Relaxed structures: LaNiSiN

Superlattices of LaNiSiN and LaNiSnN were built with (100) interfaces. Each has n planes of Si and then n of Sn, and n was varied. Indices refer to the conventional cell of the ordered crystal (P4/nmm). Each stands free: its atoms and lattice relaxed, so the two kinds of layer share one in-plane lattice. The two pure crystals are given unstrained, in the same structure.

LaNiSiN (P4/nmm), relaxed in PBEsol:
{"group": "P4/nmm", "origin": 2, "cell": {"a": 3.791, "c": 8.295}, "sites": [["La", "2c", 0.25, 0.25, 0.6599], ["N", "2c", 0.25, 0.25, 0.3639], ["Ni", "2a", 0.25, 0.75, 0], ["Si", "2c", 0.25, 0.25, 0.1505]]}

LaNiSiN (P4/nmm), relaxed in r2SCAN+rVV10:
{"group": "P4/nmm", "origin": 2, "cell": {"a": 3.813, "c": 8.315}, "sites": [["La", "2c", 0.25, 0.25, 0.6607], ["N", "2c", 0.25, 0.25, 0.3621], ["Ni", "2a", 0.25, 0.75, 0], ["Si", "2c", 0.25, 0.25, 0.1493]]}

LaNiSiN (P4/nmm), relaxed in HSE06:
{"group": "P4/nmm", "origin": 2, "cell": {"a": 3.805, "c": 8.332}, "sites": [["La", "2c", 0.25, 0.25, 0.6602], ["N", "2c", 0.25, 0.25, 0.362], ["Ni", "2a", 0.25, 0.75, 0], ["Si", "2c", 0.25, 0.25, 0.1504]]}

La2Ni2SnSiN2 (P4mm), 1 + 1 superlattice, relaxed in PBEsol:
{"group": "P4mm", "cell": {"a": 3.803, "c": 9.001}, "sites": [["La", "1a", 0, 0, 0.3359], ["La", "1b", 0.5, 0.5, 0.6248], ["N", "1a", 0, 0, 0.6063], ["N", "1b", 0.5, 0.5, 0.3602], ["Ni", "2c", 0, 0.5, 0.0307], ["Si", "1b", 0.5, 0.5, 0.1633], ["Sn", "1a", 0, 0, 0.8482]]}

La2Ni2SnSiN2 (P4mm), 1 + 1 superlattice, relaxed in r2SCAN+rVV10:
{"group": "P4mm", "cell": {"a": 3.831, "c": 8.997}, "sites": [["La", "1a", 0, 0, 0.3348], ["La", "1b", 0.5, 0.5, 0.6265], ["N", "1a", 0, 0, 0.6075], ["N", "1b", 0.5, 0.5, 0.3588], ["Ni", "2c", 0, 0.5, 0.0303], ["Si", "1b", 0.5, 0.5, 0.1619], ["Sn", "1a", 0, 0, 0.8499]]}

La2Ni2SnSiN2 (P4mm), 1 + 1 superlattice, relaxed in HSE06:
{"group": "P4mm", "cell": {"a": 3.819, "c": 9.039}, "sites": [["La", "1a", 0, 0, 0.3355], ["La", "1b", 0.5, 0.5, 0.6248], ["N", "1a", 0, 0, 0.6077], ["N", "1b", 0.5, 0.5, 0.3583], ["Ni", "2c", 0, 0.5, 0.0311], ["Si", "1b", 0.5, 0.5, 0.163], ["Sn", "1a", 0, 0, 0.8485]]}

La2Ni2SnSiN2 (P21/m), 2 + 2 superlattice, relaxed in PBEsol:
{"group": "P2_1/m", "cell": {"a": 7.602, "b": 3.934, "c": 8.764, "beta": 93.52}, "sites": [["La", "2e", 0.1375, 0.75, 0.6457], ["La", "2e", 0.3701, 0.25, 0.3485], ["N", "2e", 0.1087, 0.75, 0.3707], ["N", "2e", 0.3761, 0.25, 0.6184], ["Ni", "2e", 0.0981, 0.25, 0.0326], ["Ni", "2e", 0.2946, 0.75, 0.0065], ["Si", "2e", 0.0965, 0.75, 0.1713], ["Sn", "2e", 0.396, 0.25, 0.8722]]}

La2Ni2SnSiN2 (P21/m), 2 + 2 superlattice, relaxed in r2SCAN+rVV10:
{"group": "P2_1/m", "cell": {"a": 7.712, "b": 3.944, "c": 8.745, "beta": 93.38}, "sites": [["La", "2e", 0.1374, 0.75, 0.6471], ["La", "2e", 0.3709, 0.25, 0.3467], ["N", "2e", 0.1082, 0.75, 0.3687], ["N", "2e", 0.375, 0.25, 0.6188], ["Ni", "2e", 0.0999, 0.25, 0.0285], ["Ni", "2e", 0.2984, 0.75, 0.0089], ["Si", "2e", 0.0986, 0.75, 0.1692], ["Sn", "2e", 0.3951, 0.25, 0.8736]]}

La2Ni2SnSiN2 (P21/m), 2 + 2 superlattice, relaxed in HSE06:
{"group": "P2_1/m", "cell": {"a": 7.676, "b": 3.962, "c": 8.749, "beta": 93.38}, "sites": [["La", "2e", 0.1374, 0.75, 0.6462], ["La", "2e", 0.3716, 0.25, 0.347], ["N", "2e", 0.1076, 0.75, 0.3681], ["N", "2e", 0.3756, 0.25, 0.6192], ["Ni", "2e", 0.0972, 0.25, 0.031], ["Ni", "2e", 0.2973, 0.75, 0.007], ["Si", "2e", 0.0991, 0.75, 0.1692], ["Sn", "2e", 0.3945, 0.25, 0.8736]]}

LaNiSnN (P4/nmm), relaxed in PBEsol:
{"group": "P4/nmm", "origin": 2, "cell": {"a": 3.844, "c": 9.574}, "sites": [["La", "2c", 0.25, 0.25, 0.6331], ["N", "2c", 0.25, 0.25, 0.3884], ["Ni", "2a", 0.25, 0.75, 0], ["Sn", "2c", 0.25, 0.25, 0.1622]]}

LaNiSnN (P4/nmm), relaxed in r2SCAN+rVV10:
{"group": "P4/nmm", "origin": 2, "cell": {"a": 3.885, "c": 9.524}, "sites": [["La", "2c", 0.25, 0.25, 0.6349], ["N", "2c", 0.25, 0.25, 0.3874], ["Ni", "2a", 0.25, 0.75, 0], ["Sn", "2c", 0.25, 0.25, 0.16]]}

LaNiSnN (P4/nmm), relaxed in HSE06:
{"group": "P4/nmm", "origin": 2, "cell": {"a": 3.871, "c": 9.583}, "sites": [["La", "2c", 0.25, 0.25, 0.6331], ["N", "2c", 0.25, 0.25, 0.3867], ["Ni", "2a", 0.25, 0.75, 0], ["Sn", "2c", 0.25, 0.25, 0.1611]]}
